Relaxed structures: amorphous SiO2/HfO2 with an oxide layer of 75% Y and 25% Be

Each slab has the added oxide between SiO2 below and HfO2 above. Learned potentials melted, quenched and relaxed it. DFT then relaxed only its middle, for up to 12 steps.

A slab (Be2Hf24O107Si24Y6), relaxed in r2SCAN:
163
Lattice="10.5 0 0 0 10.5 0 0 0 29" pbc="T T F"
O 1.267 0.123 5.442
O 0.49 7.967 5.547
O 6.557 0.323 5.636
O 2.345 2.781 5.614
O 9.202 10.196 5.683
O 3.813 0.568 5.754
O 9.549 5.747 5.935
O 5.148 8.707 6.043
Si 0.176 9.542 6.014
Si 2.338 1.19 6.072
O 1.743 5.409 6.099
O 7.135 4.186 6.26
O 4.388 4.452 6.327
Si 0.481 6.482 6.332
Si 5.132 10.328 6.299
O 7.004 6.656 6.356
Si 2.765 4.144 6.469
Si 8.097 5.47 6.636
Si 7.849 10.387 6.567
Si 6.256 7.944 6.974
Si 5.749 4.013 7.151
O 7.51 8.94 7.238
O 0.181 9.492 7.628
O 1.971 1.234 7.655
O 5.652 2.505 7.705
O 7.8 0.941 7.829
O 5.297 0.058 7.925
O 0.517 6.892 7.906
O 2.685 3.723 8.04
O 8.501 5.274 8.211
O 5.387 7.601 8.305
Si 6.307 1.23 8.476
O 5.978 4.854 8.541
Si 0.326 8.301 8.697
Si 2.272 2.344 8.785
Si 7.352 5.081 9.334
O 1.75 8.464 9.546
O 0.946 2.649 9.658
O 9.471 8.396 9.652
O 3.473 2.018 9.846
Si 5.787 7.723 9.842
O 5.978 1.255 10.034
O 6.995 6.482 10.148
O 6.968 8.757 10.209
O 3.749 10.042 10.332
O 7.729 3.978 10.43
Si 4.441 0.969 10.602
O 4.34 7.606 10.551
Si 2.987 8.632 10.625
Si 8.337 7.721 10.697
O 9.416 1.747 11.038
O 9.399 6.418 10.993
Si 0.341 2.585 11.16
O 10.459 4.091 11.732
Si 7.306 3.992 12.002
O 5.728 4.33 12.03
O 2.434 8.436 12.104
O 4.825 1.058 12.191
O 1.32 1.793 12.156
O 7.51 0.201 12.293
Si 9.756 5.471 12.252
O 7.887 7.874 12.318
Si 8.603 1.392 12.391
O 7.592 2.621 12.754
O 8.215 5.079 12.841
Si 6.029 0.284 12.975
O 5.503 6.661 13.124
O 5.607 9.192 13.105
Be 0.777 0.985 13.313
Si 6.595 7.898 13.286
Si 5.14 5.064 13.353
O 9.7 1.204 13.549
O 3.553 5.016 13.532
O 0.025 6.18 13.477
Y 2.878 7.232 13.771
O 6.101 0.775 14.505
O 5.947 4.438 14.617
O 1.266 0.579 14.714
O 7.018 7.849 14.838
O 1.404 4.269 14.962
Be 2.965 4.483 14.994
Y 7.646 5.668 15.386
O 1.368 7.634 15.4
O 3.845 8.254 15.379
Y 0.183 2.478 15.471
Hf 0.32 5.815 15.522
O 9.352 4.386 15.633
Y 5.438 2.49 15.803
Y 0.266 9.55 15.807
Y 5.487 9.452 15.828
O 3.492 3.296 15.898
O 3.35 5.766 15.996
O 9.374 0.929 16.295
O 9.265 7.071 16.266
O 4.307 0.66 16.523
Hf 2.997 7.45 17.071
O 7.027 6.147 17.429
O 6.773 1.849 17.487
O 1.369 2.167 17.473
O 1.33 5.818 17.464
O 1.797 9.425 17.506
O 7.058 9.379 17.576
Hf 3.207 4.299 17.662
O 5.295 4.038 17.75
O 9.619 9.317 17.805
Hf 8.314 0.566 17.882
Hf 8.299 7.68 17.924
O 4.531 8.569 17.866
Hf 2.973 0.775 17.952
O 3.941 6.048 18.544
O 3.684 2.556 18.679
O 9.828 4.084 18.929
Hf 5.869 5.63 18.992
O 9.653 0.973 19.25
Hf 5.672 2.295 19.155
Hf 0.427 2.483 19.242
Hf 0.595 9.224 19.232
Hf 5.723 9.378 19.245
O 4.475 0.407 19.311
Hf 0.434 5.702 19.26
O 9.642 7.277 19.299
O 1.837 4.132 19.643
O 6.823 7.539 19.607
O 1.709 7.596 19.632
O 1.701 0.459 19.681
O 6.991 0.519 19.692
O 6.764 3.975 19.758
O 0.551 2.281 21.335
O 5.797 2.286 21.34
O 0.543 5.785 21.338
O 5.795 5.78 21.325
O 0.544 9.275 21.34
O 5.798 9.276 21.333
O 3.075 2.279 21.534
O 8.324 2.283 21.528
O 3.069 5.78 21.527
O 8.322 5.783 21.537
O 3.072 9.278 21.528
O 8.323 9.284 21.541
Hf 1.96 0.529 21.82
Hf 7.211 0.533 21.824
Hf 1.959 4.03 21.818
Hf 7.208 4.033 21.819
Hf 1.954 7.53 21.822
Hf 7.21 7.532 21.819
Hf 4.543 2.28 22.923
Hf 9.795 2.282 22.917
Hf 4.545 5.779 22.91
Hf 9.793 5.782 22.926
Hf 4.543 9.277 22.916
Hf 9.795 9.281 22.927
O 0.588 0.532 23.29
O 3.397 0.528 23.347
O 5.837 0.529 23.291
O 0.588 4.033 23.29
O 3.397 4.031 23.344
O 5.838 4.037 23.291
O 8.646 4.03 23.347
O 0.587 7.532 23.3
O 3.396 7.53 23.343
O 5.836 7.526 23.286
O 8.648 0.538 23.352
O 8.645 7.533 23.352

A slab (Be2Hf24O107Si24Y6), relaxed in r2SCAN:
163
Lattice="10.5 0 0 0 10.5 0 0 0 29" pbc="T T F"
O 7.506 3.908 5.231
O 5.923 6.235 5.421
O 10.264 2.8 5.508
Si 8.931 3.667 6.017
Si 6.281 4.722 5.992
O 3.517 6.931 6.05
O 1.143 0.468 6.138
O 2.437 2.69 6.145
O 4.933 3.802 6.064
O 5.306 8.948 6.062
O 9.44 5.187 6.327
Si 5.055 7.336 6.286
O 4.754 1.205 6.356
Si 0.943 2.064 6.424
O 1.452 8.335 6.545
Si 3.985 2.627 6.693
O 1.377 5.684 6.869
Si 4.836 10.209 7.021
Si 2.263 7.018 7.053
Si 1.723 9.815 7.123
O 8.547 2.899 7.4
O 3.308 9.922 7.448
O 6.855 5.044 7.481
Si 10.419 5.594 7.548
O 5.298 7.05 7.873
O 0.447 2.175 7.993
O 3.798 2.827 8.297
O 10.167 6.987 8.325
O 5.816 10.239 8.327
Si 6.586 6.3 8.466
O 7.691 7.498 8.531
O 1.031 9.946 8.545
Si 9.658 3 8.578
O 2.628 7.058 8.633
O 10.247 4.505 8.73
Si 9.062 7.591 9.333
O 9.277 9.195 9.524
O 5.778 1.996 9.711
Si 6.015 0.396 9.827
Si 4.356 2.805 9.814
Si 0.32 9.444 9.842
O 9.019 2.418 9.89
O 6.646 5.709 9.997
Si 2.091 7.088 10.185
O 0.702 7.93 10.304
O 7.453 0.156 10.518
O 4.542 4.173 10.591
O 8.953 6.672 10.657
O 3.397 1.887 10.839
O 1.828 5.649 10.835
O 1.009 10.298 11.04
O 4.957 10.391 10.997
Si 7.745 5.759 11.207
O 2.887 8.152 11.216
Si 9.31 2.943 11.39
O 0.343 3.419 11.465
O 8.294 4.211 11.7
Si 4.05 0.868 11.936
Si 1.986 9.333 11.916
Si 8.053 0.228 12.03
Si 1.166 4.726 12.069
O 9.039 9.402 12.197
O 8.912 1.644 12.261
Y 4.426 4.083 12.698
O 7.273 6.155 12.665
O 2.981 10.357 12.714
O 0.083 5.523 12.925
O 2.371 4.179 12.965
O 0.961 8.761 13.101
O 6.982 0.201 13.178
O 4.553 1.792 13.191
Be 7.722 4.8 13.391
Si 9.819 9.025 13.549
O 6.404 4.04 13.706
Be 1.736 8.312 14.422
O 9.806 10.353 14.449
O 2.07 6.883 14.496
O 9.497 7.814 14.54
Y 6.434 1.589 14.646
O 4.381 5.632 14.807
O 8.316 4.988 15.008
Y 10.477 5.737 14.997
Y 3.152 0.634 15.409
Hf 6.299 5.236 15.452
Si 2.987 6.042 15.529
O 1.865 9.319 15.494
O 5.135 0.051 15.568
O 8.518 2.239 15.602
Hf 10.092 1.056 15.946
O 1.27 2.029 15.851
O 1.946 4.836 15.868
O 5.656 3.3 15.95
O 6.673 7.175 16.244
Y 8.596 8.248 16.678
O 3.252 7.069 16.835
O 0.134 7.164 16.99
Y 5.259 8.767 17.006
O 3.536 2.034 17.244
Hf 8.513 3.499 17.221
O 10.32 4.506 17.201
O 7.183 9.807 17.319
O 10.437 9.943 17.284
O 6.868 4.803 17.42
O 3.285 9.842 17.431
Hf 1.863 3.411 17.452
Hf 1.628 8.585 17.488
O 3.606 4.517 17.665
O 9.777 1.975 17.838
Hf 5.231 3.209 17.919
O 7.159 2.257 18.091
O 8.61 7.117 18.64
O 5.218 7.105 18.737
Hf 10.413 5.911 18.759
Hf 6.851 0.458 18.947
Hf 3.412 0.686 18.925
O 1.675 1.834 18.915
Hf 3.496 6.046 18.911
Hf 0.018 0.573 19.034
Hf 6.943 6.063 18.996
O 1.738 7.126 18.983
O 1.569 4.586 19.243
O 5.077 1.753 19.28
O 8.703 4.603 19.318
O 5.194 9.785 19.316
O 1.614 9.771 19.357
O 5.288 4.629 19.47
O 8.7 10.204 19.487
O 3.432 5.767 21.036
O 6.93 5.771 21.035
O 10.436 5.767 21.039
O 3.433 0.519 21.052
O 6.934 0.523 21.052
O 10.434 0.518 21.053
O 3.433 3.237 21.236
O 6.935 3.242 21.239
O 10.437 3.237 21.234
O 3.433 8.492 21.243
O 6.935 8.495 21.246
O 10.433 8.492 21.243
Hf 1.685 4.354 21.518
Hf 5.183 4.353 21.517
Hf 8.687 4.353 21.515
Hf 1.683 9.606 21.535
Hf 5.183 9.606 21.534
Hf 8.685 9.607 21.536
Hf 3.434 1.769 22.634
Hf 6.935 1.771 22.634
Hf 10.436 1.771 22.633
Hf 3.432 7.013 22.625
Hf 6.933 7.013 22.625
Hf 10.433 7.015 22.626
O 1.687 0.472 23.01
O 5.185 0.471 23.009
O 8.685 0.474 23.011
O 5.183 2.914 23.05
O 8.687 2.916 23.049
O 1.687 5.718 22.994
O 5.182 5.716 22.993
O 8.682 5.719 22.989
O 1.684 2.916 23.052
O 1.681 8.159 23.056
O 5.182 8.157 23.054
O 8.684 8.159 23.058

A slab (Be2Hf24O107Si24Y6), relaxed in r2SCAN:
163
Lattice="10.5 0 0 0 10.5 0 0 0 29" pbc="T T F"
O 0.204 5.249 5.375
O 2.096 7.242 5.508
O 9.776 2.42 5.63
O 10 7.893 5.73
O 7.37 8.236 5.713
O 7.091 1.838 5.775
O 4.869 7.239 5.844
O 8.949 10.359 5.839
Si 0.604 6.722 5.995
Si 10.411 3.842 6.212
Si 8.625 1.405 6.261
Si 8.78 8.806 6.312
O 4.255 3.054 6.38
Si 3.409 7.758 6.353
O 3.461 9.398 6.377
Si 6.324 7.329 6.566
Si 5.748 2.313 6.663
O 1.421 3.504 6.795
O 7.015 5.874 6.755
O 9.135 4.276 7.124
O 5.224 0.851 7.184
Si 2.862 2.906 7.301
Si 3.783 0.12 7.408
O 2.651 1.291 7.371
O 6.499 3.457 7.535
Si 7.624 4.631 7.579
O 0.657 6.54 7.613
O 3.221 7.095 7.831
O 8.755 1.414 7.904
O 6.136 8.044 8.029
O 8.639 8.682 7.96
Si 1.826 6.92 8.654
O 3.176 3.6 8.76
Si 7.291 8.768 8.919
O 3.758 9.966 8.869
O 7.843 4.937 9.142
O 7.026 10.352 9.167
Si 8.137 1.039 9.353
O 1.737 8.327 9.504
O 1.754 5.683 9.665
O 7.237 2.294 9.766
Si 2.745 4.492 10.026
Si 3.144 9.027 10.009
Si 7.395 3.816 10.304
O 4.125 7.783 10.329
O 7.526 8.054 10.35
O 9.251 0.775 10.518
O 3.936 5.183 10.901
O 2.082 3.439 11.035
O 8.756 3.657 11.194
O 3.104 9.984 11.324
O 6.241 3.909 11.399
Si 4.257 6.701 11.53
O 5.286 1.319 11.695
O 5.83 6.676 11.849
Si 7.3 7.319 11.781
Si 10.133 0.669 11.935
O 8.455 6.203 12
O 0.517 9.871 12.035
Si 4.234 0.253 12.267
O 0.463 2.04 12.291
Si 1.14 3.484 12.388
Si 8.979 4.722 12.416
O 0.092 4.708 12.483
Y 4.327 3.31 12.608
O 3.123 7.086 12.636
Y 7.201 2.021 12.789
O 4.998 9.466 12.881
O 9.032 0.729 13.147
O 7.369 8.293 13.076
O 3.34 1.158 13.284
O 2.228 3.883 13.513
Y 1.697 8.829 13.498
O 8.18 4.086 13.649
O 4.619 5.205 13.755
Si 6.184 9.08 13.935
O 5.802 2.813 14.097
Hf 2.797 5.809 14.347
O 0.864 6.722 14.289
O 6.944 10.445 14.362
Be 2.996 0.911 14.785
O 10.473 9.148 14.753
Y 6.386 4.681 14.893
Hf 8.877 10.386 15.044
O 5.528 8.224 15.108
O 2.972 9.884 15.123
Hf 10.057 7.304 15.673
O 2.571 1.971 15.766
O 3.037 7.16 15.796
O 3.058 4.682 16.011
O 8.611 5.878 16.046
O 8.499 1.518 16.06
O 8.458 8.708 16.146
Be 2.302 3.377 16.216
Hf 4.054 8.824 16.479
O 6.152 4.351 17.06
O 5.823 9.78 17.234
O 0.686 6.935 17.274
O 0.349 0.054 17.438
O 6.169 1.827 17.492
Si 7.797 1.769 17.513
O 1.499 3.636 17.519
Hf 2.581 5.782 17.666
Y 2.136 1.255 17.812
Hf 7.795 5.254 17.786
O 6.687 7.005 17.809
Hf 7.444 8.862 17.889
O 3.532 10.126 18.024
O 8.47 3.173 18.083
O 3.741 7.482 18.144
O 8.212 0.411 18.398
O 4.075 5.088 18.821
Hf 5.21 0.367 18.932
O 3.946 2.048 18.925
Hf 5.389 3.414 18.894
O 9.068 8.527 19.047
Y 10.496 3.692 19.079
O 9.263 5.592 19.064
Hf 10.152 10.364 19.198
Hf 5.249 6.831 19.254
Hf 0.054 7.15 19.257
O 1.384 5.553 19.517
O 0.782 1.657 19.596
O 6.51 5.186 19.633
O 6.146 8.843 19.626
O 1.049 8.876 19.697
O 6.404 1.883 19.821
O 5.186 0.071 21.326
O 10.438 0.072 21.325
O 5.186 3.572 21.328
O 10.437 3.571 21.322
O 5.187 7.07 21.324
O 10.436 7.077 21.324
O 2.466 0.076 21.519
O 7.715 0.069 21.525
O 2.465 3.575 21.521
O 7.713 3.568 21.521
O 2.464 7.077 21.517
O 7.714 7.072 21.523
Hf 1.351 1.825 21.808
Hf 6.599 1.818 21.811
Hf 1.351 5.326 21.805
Hf 6.601 5.32 21.81
Hf 1.348 8.826 21.805
Hf 6.6 8.821 21.81
Hf 3.934 0.072 22.911
Hf 9.188 0.07 22.913
Hf 3.937 3.573 22.912
Hf 9.188 3.57 22.908
Hf 3.934 7.074 22.908
Hf 9.187 7.073 22.911
O 2.789 1.825 23.337
O 5.231 1.821 23.285
O 8.04 1.821 23.338
O 10.482 1.824 23.281
O 2.791 5.326 23.332
O 5.233 5.325 23.284
O 8.043 5.32 23.333
O 10.483 5.325 23.278
O 2.784 8.825 23.335
O 5.225 8.821 23.278
O 8.036 8.822 23.343
O 10.478 8.826 23.28

A slab (Be2Hf24O107Si24Y6), relaxed in r2SCAN:
163
Lattice="10.5 0 0 0 10.5 0 0 0 28" pbc="T T F"
O 7.592 0.254 5.014
O 5.003 0.852 5.004
O 8.409 8.034 5.019
O 10.147 10.115 5.24
O 2.281 0.068 5.29
O 7.334 5.437 5.391
O 4.732 4.597 5.454
Si 8.635 9.6 5.541
O 6.743 2.852 5.56
Si 6.46 1.243 5.674
O 2.041 4.934 5.728
Si 3.574 0.929 5.803
O 3.147 2.494 5.757
O 9.927 5.965 5.824
Si 8.407 6.592 5.85
Si 6.264 4.363 6.009
Si 3.355 4.049 6.142
Si 0.918 10.482 6.189
Si 0.693 5.272 6.595
O 0.814 1.424 6.911
O 8.428 9.501 7.151
O 3.861 0.274 7.278
O 6.341 0.931 7.267
O 0.218 3.897 7.26
O 7.872 6.981 7.342
O 0.94 9.397 7.392
O 5.873 8.886 7.458
O 6.105 4.55 7.641
O 3.555 4.084 7.768
O 1.153 6.205 7.823
Si 7.405 8.448 7.846
Si 5.293 10.36 7.919
Si 0.314 2.493 8.001
O 9.287 2.164 8.394
Si 4.897 4.13 8.682
Si 0.343 9.312 8.925
O 1.535 2.616 9.094
O 10.367 7.796 9.227
O 4.554 2.744 9.441
Si 0.968 6.61 9.374
O 7.735 8.657 9.391
O 9.763 10.403 9.403
O 5.379 10.322 9.512
Si 9.011 1.286 9.782
O 4.848 5.27 9.795
O 2.507 7.006 9.826
O 3.141 0.793 9.931
Si 2.968 2.379 9.89
O 1.547 9.403 9.975
O 7.432 1.192 10.142
O 5.956 7.424 10.632
O 0.471 5.676 10.655
Si 6.193 0.372 10.785
Si 7.343 8.242 10.882
Si 2.482 10.253 10.94
O 9.673 1.899 11.115
Si 5.349 6.045 11.088
Si 2.881 7.579 11.286
O 2.786 3.012 11.36
O 3.543 9.053 11.469
O 8.323 7.381 11.727
O 6.771 9.593 11.657
O 5.197 1.127 11.808
O 4.021 6.574 11.963
O 1.796 0.464 12.144
O 6.033 5.105 12.169
Si 0.806 6.019 12.242
O 1.586 7.493 12.232
Be 1.995 1.96 12.409
Si 9.611 2.314 12.704
O 8.673 3.642 12.9
Y 3.972 4.21 12.995
O 1.94 5.108 12.981
O 0.677 2.552 13.099
Y 8.1 5.781 13.157
Si 4.76 1.385 13.38
O 10.232 6.23 13.402
O 3.238 2.015 13.586
Y 5.183 8.47 13.729
O 8.912 1.329 13.794
O 5.588 2.731 13.761
O 5.037 0.086 14.253
O 6.691 7.102 14.424
Y 7.515 2.7 14.703
Y 1.729 6.188 15.004
Y 1.619 2.822 15.06
O 3.323 4.5 15.122
O 3.686 7.774 15.071
O 7.795 4.816 15.28
O 0.305 4.45 15.475
Be 6.875 6.167 15.679
O 0.469 2.089 16.734
O 5.551 5.995 16.662
O 5.513 2.669 16.78
Hf 9.358 4.764 16.788
O 0.146 6.584 16.774
O 8.347 2.647 16.873
O 8.064 6.55 16.922
O 5.378 9.735 16.883
O 2.966 2.628 16.96
O 2.845 6.213 17.04
O 0.145 9.7 16.979
O 2.902 9.806 16.986
O 8.145 9.761 17.038
Hf 4.154 4.431 17.109
Hf 4.067 8.07 17.072
Hf 4.264 0.941 17.308
Hf 9.496 0.891 17.411
Hf 9.415 8.114 17.448
O 0.349 4.428 18.311
Hf 6.844 2.771 18.409
Hf 1.506 2.674 18.456
Hf 1.45 6.206 18.499
Hf 6.702 6.172 18.479
O 5.587 7.888 18.535
Hf 1.542 9.721 18.496
Hf 6.711 9.683 18.46
O 5.643 0.994 18.731
O 5.579 4.433 18.67
O 8.132 4.536 18.754
O 0.337 0.948 18.925
O 2.92 0.977 18.914
O 8.131 1.031 18.942
O 2.864 4.432 18.864
O 0.333 7.974 18.875
O 2.867 7.999 18.858
O 8.099 8.01 18.994
O 1.739 2.729 20.579
O 6.987 2.733 20.59
O 1.736 6.234 20.583
O 6.983 6.235 20.596
O 1.734 9.725 20.579
O 6.982 9.728 20.592
O 4.268 2.729 20.78
O 9.515 2.731 20.784
O 4.266 6.229 20.777
O 9.512 6.23 20.784
O 4.263 9.726 20.785
O 9.511 9.726 20.788
Hf 3.154 0.977 21.062
Hf 8.402 0.978 21.074
Hf 3.152 4.478 21.062
Hf 8.4 4.479 21.077
Hf 3.149 7.977 21.065
Hf 8.396 7.979 21.078
Hf 0.492 2.727 22.167
Hf 5.737 2.727 22.174
Hf 0.487 6.227 22.17
Hf 5.732 6.228 22.177
Hf 0.491 9.725 22.169
Hf 5.736 9.726 22.177
O 1.785 0.975 22.533
O 7.032 0.98 22.545
O 1.786 4.474 22.536
O 1.785 7.98 22.543
O 4.59 0.979 22.596
O 9.845 0.978 22.596
O 4.589 4.481 22.593
O 7.032 4.475 22.551
O 9.844 4.481 22.598
O 4.589 7.975 22.596
O 7.032 7.982 22.556
O 9.843 7.975 22.6

A slab (Be2Hf24O107Si24Y6), relaxed in r2SCAN:
163
Lattice="10.5 0 0 0 10.5 0 0 0 29" pbc="T T F"
O 1.678 7.81 5.337
O 2.26 10.498 5.57
O 1.025 2.388 5.78
O 1.518 5.007 5.835
O 9.948 6.637 5.802
O 4.038 8.484 5.989
O 7.526 5.428 6.108
Si 1.042 6.544 6.119
Si 2.509 8.99 6.095
Si 2.102 1.363 6.445
O 3.497 2.172 6.435
O 5.747 3.474 6.51
O 9.637 4.157 6.528
O 5.216 6.1 6.47
O 5.687 0.768 6.595
Si 0.705 3.779 6.554
Si 9.001 5.64 6.657
Si 4.978 2.168 7.049
Si 6.244 4.941 6.956
Si 4.938 7.596 6.998
O 6.199 8.6 7.27
O 2.074 9.091 7.648
O 1.365 6.654 7.718
Si 6.011 10.142 7.736
O 1.629 1.094 7.994
O 8.922 6.267 8.149
O 0.963 3.523 8.157
O 7.383 0.137 8.404
O 4.189 7.248 8.366
O 9.574 1.588 8.453
O 6.573 4.87 8.563
Si 1.471 7.997 8.643
O 4.911 2.234 8.693
Si 0.591 2.062 8.797
O 4.709 10.22 8.762
O 10.448 8.305 9.07
O 3.476 4.895 9.152
Si 8.236 1.189 9.272
O 7.387 2.53 9.361
Si 9.293 7.202 9.405
Si 3.532 6.488 9.601
Si 4.571 1.002 9.722
Si 6.98 3.982 9.869
O 2.291 7.505 9.958
O 7.913 7.771 10.082
O 3.127 1.035 10.4
O 0.86 2.191 10.393
Si 4.128 4.462 10.62
O 10.036 6.35 10.558
O 8.614 0.621 10.729
O 8.252 4.465 10.735
O 5.631 3.902 10.772
O 5.605 0.867 10.953
O 4.186 6.066 11.052
Si 2.253 2.084 11.268
O 3.06 3.506 11.338
Si 9.221 5.422 11.638
Si 7.625 7.814 11.71
O 6.07 8.069 12.057
Si 8.511 0.114 12.264
O 8.586 8.997 12.271
O 8.169 6.443 12.377
O 10.417 4.892 12.536
Si 5.589 0.76 12.57
O 1.903 1.62 12.738
O 7.133 0.596 12.96
O 3.455 7.785 13.049
O 9.705 0.715 13.127
O 4.831 2.036 13.208
O 4.715 9.984 13.151
Y 1.417 7.505 13.266
Si 4.961 8.306 13.257
Y 10.447 2.881 13.494
O 8.379 3.445 13.8
O 1.082 9.458 14.136
Be 0.185 0.196 14.188
Y 2.885 0.353 14.559
O 5.57 7.828 14.671
Si 4.939 2.487 14.818
O 5.676 3.894 14.962
O 0.774 1.289 15.099
O 0.474 4.024 15.222
Hf 7.601 4.217 15.303
O 8.576 6.11 15.291
O 1.072 7.005 15.258
O 8.187 9.419 15.319
O 5.641 1.139 15.401
O 3.407 2.438 15.358
O 3.259 9.04 15.92
Hf 10.44 5.662 16.155
Hf 7.318 0.476 16.333
O 7.768 2.515 16.415
Hf 7.892 7.769 16.359
Hf 4.64 7.754 16.54
Y 1.606 2.712 16.612
Y 1.166 8.885 16.678
O 6.367 6.396 16.885
O 3.419 6.283 17.012
O 6.311 9.225 17.008
O 9.716 7.519 17.231
O 2.152 0.486 17.312
O 8.967 4.484 17.341
O 9.205 0.206 17.363
O 1.171 4.828 17.622
Be 7.813 3.301 17.789
O 6.291 0.982 18.235
O 6.359 3.938 18.259
O 1.52 7.777 18.551
O 0.564 2.424 18.741
Hf 2.526 6.082 18.733
O 4.932 7.821 18.667
O 3.702 2.503 18.836
Hf 6.234 6.05 18.867
O 7.532 7.809 18.853
Hf 2.59 0.852 19.147
Hf 9.531 0.915 19.092
O 8.429 2.629 19.108
Hf 9.936 4.091 19.074
Hf 6.149 9.445 19.061
Hf 5.602 2.487 19.31
Y 9.659 7.486 19.496
O 4.376 5.408 19.663
O 8.12 5.441 19.726
O 0.776 10.496 19.731
O 4.349 10.484 19.703
O 0.638 5.582 19.818
O 7.95 10.303 19.799
O 2.607 9.03 21.342
O 6.105 9.033 21.343
O 9.608 9.036 21.341
O 2.606 3.78 21.353
O 6.108 3.78 21.355
O 9.608 3.782 21.357
O 2.606 1.056 21.537
O 6.107 1.057 21.54
O 9.607 1.061 21.538
O 2.607 6.304 21.548
O 6.108 6.305 21.546
O 9.608 6.307 21.537
Hf 0.856 5.19 21.837
Hf 4.357 5.19 21.838
Hf 7.858 5.189 21.838
Hf 0.856 10.442 21.824
Hf 4.356 10.44 21.823
Hf 7.857 10.443 21.823
Hf 2.607 2.522 22.933
Hf 6.107 2.522 22.935
Hf 9.607 2.523 22.936
Hf 2.607 7.779 22.929
Hf 6.108 7.779 22.929
Hf 9.608 7.777 22.924
O 0.858 3.816 23.309
O 4.356 3.816 23.308
O 7.856 3.815 23.311
O 0.856 9.068 23.295
O 4.355 9.069 23.296
O 7.853 9.069 23.292
O 0.857 1.373 23.355
O 4.355 1.374 23.353
O 7.857 1.373 23.357
O 0.852 6.628 23.359
O 4.357 6.629 23.361
O 7.861 6.63 23.358

A slab (Be2Hf24O107Si24Y6), relaxed in r2SCAN:
163
Lattice="10.5 0 0 0 10.5 0 0 0 29" pbc="T T F"
O 0.426 2.668 5.229
O 5.72 2.302 5.294
O 3.056 2.138 5.351
O 8.345 2.953 5.381
O 6.562 4.777 5.86
Si 6.883 3.196 5.989
Si 4.426 1.811 6.142
Si 9.728 3.36 6.09
Si 1.737 2.535 6.185
O 10.031 4.957 6.215
O 4.343 6.039 6.184
O 3.531 8.483 6.262
O 1.696 6.511 6.363
O 4.562 0.267 6.518
Si 3.181 6.99 6.764
Si 5.746 5.693 6.909
O 1.871 3.975 6.953
Si 0.891 5.282 7.055
O 1.403 1.349 7.261
O 6.633 6.939 7.397
Si 4.098 9.515 7.385
O 4.299 2.592 7.565
O 6.863 2.815 7.584
O 9.836 2.84 7.644
O 9.449 0.381 8.119
Si 0.095 1.511 8.216
O 5.412 4.876 8.27
O 5.341 8.984 8.274
Si 5.512 3.273 8.384
O 3.284 7.019 8.399
O 7.892 8.933 8.446
O 2.936 9.624 8.537
O 0.522 5.616 8.593
Si 6.588 8.017 8.601
Si 8.619 10.08 9.238
Si 2.773 8.213 9.444
O 0.596 1.878 9.749
O 5.769 2.874 9.904
O 1.253 7.719 9.901
O 6.443 7.322 10.001
O 7.544 0.451 10.101
Si 0.492 6.288 10.057
O 9.695 9.497 10.299
O 9.454 6.35 10.615
O 3.612 8.377 10.78
O 7.252 4.881 11.187
O 1.238 5.344 11.199
Si 1.154 1.868 11.271
Si 6.374 3.518 11.256
O 2.661 2.455 11.518
Y 5.539 8.327 11.635
Si 7.341 0.737 11.703
Si 8.248 6.089 11.675
O 0.989 0.316 11.757
Si 10.086 10.002 11.762
O 7.24 2.343 11.968
O 5.033 3.811 12.082
O 7.671 7.578 12.171
O 6.033 10.449 12.247
O 0.18 2.654 12.316
O 8.789 0.283 12.368
Si 3.662 3.169 12.634
O 10.352 8.712 12.729
Si 1.587 5.392 12.779
O 2.993 4.617 13.114
O 8.726 5.695 13.203
O 1.791 6.945 13.174
O 4.766 8.109 13.678
O 3.963 2.116 13.807
O 0.59 4.645 13.829
Si 1.091 8.286 13.777
Si 0.134 3.084 13.878
Y 4.123 10.218 13.914
Hf 8.545 7.805 13.996
O 2.108 9.406 14.18
O 9.163 2.96 14.533
O 7.7 9.441 14.617
O 1.048 2.147 14.847
Y 4.288 6.306 14.842
O 10.484 7.795 14.916
O 5.618 4.492 14.986
Y 7.783 4.661 15.035
O 7.328 6.845 15.185
O 5.207 0.305 15.64
Be 8.65 1.97 15.584
O 2.392 6.254 15.825
O 7.147 2.116 15.909
Y 4.915 2.63 15.9
Hf 7.105 0.016 16.097
O 9.129 0.706 16.265
O 9.51 5.538 16.325
Si 1.378 1.927 16.436
Hf 0.7 6.665 16.538
Be 6.703 7.101 16.528
O 2.981 1.796 16.569
O 5.261 6.708 16.763
O 1.096 0.471 17.204
O 0.719 3.094 17.343
O 4.331 4.099 17.715
O 0.311 8.41 17.732
O 3.951 9.12 17.749
O 7.417 4.222 17.805
O 7.518 6.88 17.823
O 7.731 9.607 17.79
Hf 9.774 10.311 18.005
Hf 3.095 0.311 18.183
Hf 5.761 5.384 18.241
Hf 9.016 5.506 18.33
O 0.509 5.86 18.4
O 4.763 1.468 18.581
O 9.563 1.539 19.046
O 2.242 1.759 19.413
Y 7.617 2.616 19.409
Hf 0.675 3.002 19.382
Hf 3.906 3.085 19.438
Hf 4.04 8.15 19.469
Hf 7.468 8.277 19.45
O 5.678 6.861 19.582
O 2.488 6.973 19.557
Hf 0.625 7.609 19.584
O 9.304 4.061 19.803
O 9.117 6.88 19.785
O 9.332 9.415 19.845
O 2.425 9.606 19.845
O 5.765 4.029 19.916
O 2.238 4.203 19.936
O 5.864 9.413 19.963
O 0.556 3.042 21.568
O 4.058 3.042 21.565
O 7.566 3.039 21.569
O 0.555 8.293 21.558
O 4.057 8.294 21.558
O 7.561 8.289 21.56
O 7.559 0.317 21.75
O 0.555 0.32 21.752
O 4.06 0.32 21.754
O 0.554 5.567 21.76
O 4.055 5.566 21.762
O 7.558 5.566 21.761
Hf 2.306 9.706 22.038
Hf 5.808 9.703 22.042
Hf 9.307 9.699 22.038
Hf 9.306 4.449 22.055
Hf 2.304 4.452 22.051
Hf 5.806 4.454 22.052
Hf 0.556 1.785 23.148
Hf 4.059 1.788 23.147
Hf 7.559 1.782 23.147
Hf 0.555 7.041 23.144
Hf 4.054 7.042 23.145
Hf 7.557 7.039 23.147
O 2.308 3.079 23.522
O 5.806 3.08 23.522
O 9.307 3.076 23.53
O 2.303 8.333 23.511
O 5.803 8.334 23.517
O 9.306 8.332 23.516
O 2.307 0.638 23.567
O 5.811 0.638 23.57
O 9.305 0.633 23.568
O 2.304 5.892 23.575
O 5.806 5.894 23.574
O 9.304 5.89 23.578
